Relaxed structures: Fm-3m ZrN(100) on P42/mnm MoO2(001)

5 cells of ZrN(100) on 2 of MoO2(001), with [031] along [110]; the film is strained by −4.1% and −4.1% in the plane and +1.3% along its normal. The learned potential PET-MAD placed the film on the substrate, for up to three pairs of terminations. DFT then relaxed up to 6 Å on each side of the interface, with the rest of the substrate held and the rest of the film rigid, and the same atoms of each slab alone.

The interface (18 Mo, 30 N, 36 O and 30 Zr atoms), relaxed in r2SCAN+rVV10:
114
Lattice="4.912 4.912 0 -4.912 4.912 0 0 0 38.4" pbc="T T F"
O 1.306 1.305 6.798
O -1.305 3.607 6.791
O 3.607 3.607 6.791
O 1.306 6.217 6.798
Mo -0.002 4.91 7.044
Mo 4.91 4.91 7.044
O 1.086 3.823 8.194
O -1.088 5.999 8.198
O 3.824 5.999 8.198
Mo -2.457 7.364 8.151
Mo 2.455 7.364 8.151
O 1.086 8.735 8.194
O -1.377 3.534 9.48
O 3.535 3.535 9.48
Mo 0 4.91 9.487
O -3.534 6.287 9.481
O 1.378 6.287 9.481
Mo 0.001 9.822 9.487
Mo -2.455 7.365 10.714
Mo 2.457 7.365 10.714
O 1.057 3.852 10.893
O -1.061 5.97 10.894
O 3.851 5.97 10.894
O 1.057 8.764 10.893
Mo 0 0 12.301
O 1.382 1.382 12.301
O -1.382 3.53 12.301
O 3.53 3.53 12.301
Mo 0 4.912 12.301
O 1.382 6.294 12.301
O -1.091 1.103 13.574
O -3.808 3.829 13.59
O 1.088 3.806 13.576
O -1.105 5.989 13.597
Mo 2.448 2.448 13.721
Mo -2.451 2.46 13.722
Mo 0.018 4.9 14.816
Mo 4.894 4.919 14.814
O 1.357 1.425 15.038
O -1.362 3.479 15.043
O 3.526 3.569 14.952
O 1.382 6.25 14.954
O 1.068 3.924 16.214
O 3.838 5.886 16.201
O -1.01 6.022 16.209
O 1.005 8.692 16.19
Mo 2.408 2.641 16.288
Mo 2.51 7.167 16.294
Mo -1.267 4.775 17.629
Mo -3.617 4.984 17.624
O 1.462 6.416 17.843
O -1.452 8.334 17.815
O 1.298 2.019 17.966
O -1.261 2.827 17.967
Zr 3.933 4.3 19.513
Zr 1.006 5.443 19.513
Zr 0.013 2.415 19.559
Zr -2.898 3.263 19.604
Zr -1.99 6.472 19.629
N -0.965 4.437 19.88
N -3.919 5.305 19.876
N 1.907 3.504 20.058
N 3.027 6.236 20.056
N 0.01 7.327 20.067
N 0.011 2.413 22.119
N -2.926 3.392 22.105
N -1.964 6.346 22.101
Zr 1.965 3.41 22.196
Zr -0.971 4.391 22.162
N 3.944 4.377 22.19
Zr -3.92 5.345 22.165
N 0.989 5.362 22.185
Zr 2.969 6.33 22.197
Zr 0.012 7.325 22.212
Zr 0.011 2.413 24.537
Zr -2.936 3.395 24.537
N 1.976 3.395 24.537
N -0.971 4.377 24.537
Zr 3.941 4.377 24.537
N -3.918 5.36 24.537
Zr 0.994 5.36 24.537
Zr -1.953 6.342 24.537
N 2.959 6.342 24.537
N 0.011 7.325 24.537
N 0.011 2.413 26.857
N -2.936 3.395 26.857
Zr 1.976 3.395 26.857
Zr -0.971 4.377 26.857
N 3.941 4.377 26.857
Zr -3.918 5.36 26.857
N 0.994 5.36 26.857
N -1.953 6.342 26.857
Zr 2.959 6.342 26.857
Zr 0.011 7.325 26.857
Zr 0.01 2.411 29.159
Zr -2.938 3.393 29.159
N 1.976 3.393 29.197
N -0.971 4.375 29.197
Zr 3.939 4.376 29.159
N -3.918 5.358 29.197
Zr 0.992 5.358 29.159
Zr -1.955 6.341 29.159
N 2.959 6.34 29.197
N 0.012 7.323 29.197
Zr 1.976 3.395 31.383
Zr -0.971 4.377 31.383
Zr -3.919 5.359 31.383
Zr 2.958 6.342 31.383
Zr 0.011 7.324 31.383
N 0.013 2.412 31.624
N -2.934 3.395 31.624
N 3.942 4.377 31.624
N 0.995 5.359 31.624
N -1.952 6.342 31.624

The strained slab of Fm-3m ZrN(100) alone (30 N and 30 Zr atoms), relaxed in r2SCAN+rVV10:
60
Lattice="4.912 4.912 0 -4.912 4.912 0 0 0 25.6" pbc="T T F"
N 1.962 3.422 6.914
N -0.985 4.404 6.914
N -3.932 5.387 6.914
N 2.945 6.369 6.914
N -0.002 7.352 6.914
Zr -0.002 2.44 7.072
Zr -2.949 3.422 7.072
Zr 3.927 4.404 7.072
Zr 0.98 5.387 7.072
Zr -1.967 6.369 7.072
N -0.002 2.439 9.304
N -2.95 3.422 9.304
Zr 1.962 3.422 9.307
Zr -0.985 4.404 9.307
N 3.927 4.404 9.304
Zr -3.932 5.387 9.307
N 0.98 5.387 9.304
N -1.967 6.369 9.304
Zr 2.945 6.369 9.307
Zr -0.002 7.351 9.307
Zr -0.003 2.439 11.64
Zr -2.95 3.422 11.64
N 1.962 3.422 11.64
N -0.985 4.404 11.64
Zr 3.927 4.404 11.64
N -3.932 5.386 11.64
Zr 0.98 5.386 11.64
Zr -1.967 6.369 11.64
N 2.945 6.369 11.64
N -0.003 7.351 11.64
N -0.003 2.439 13.96
N -2.95 3.422 13.96
Zr 1.962 3.422 13.96
Zr -0.985 4.404 13.96
N 3.927 4.404 13.96
Zr -3.932 5.386 13.96
N 0.98 5.386 13.96
N -1.967 6.369 13.96
Zr 2.945 6.369 13.96
Zr -0.003 7.351 13.96
Zr -0.004 2.438 16.262
Zr -2.951 3.42 16.262
N 1.962 3.42 16.301
N -0.985 4.402 16.301
Zr 3.925 4.402 16.262
N -3.932 5.385 16.301
Zr 0.978 5.385 16.262
Zr -1.969 6.367 16.262
N 2.945 6.367 16.301
N -0.002 7.349 16.301
Zr 1.962 3.421 18.486
Zr -0.985 4.404 18.486
Zr -3.933 5.386 18.486
Zr 2.944 6.369 18.486
Zr -0.003 7.351 18.486
N -0.001 2.439 18.728
N -2.948 3.421 18.728
N 3.928 4.404 18.728
N 0.981 5.386 18.728
N -1.966 6.369 18.728
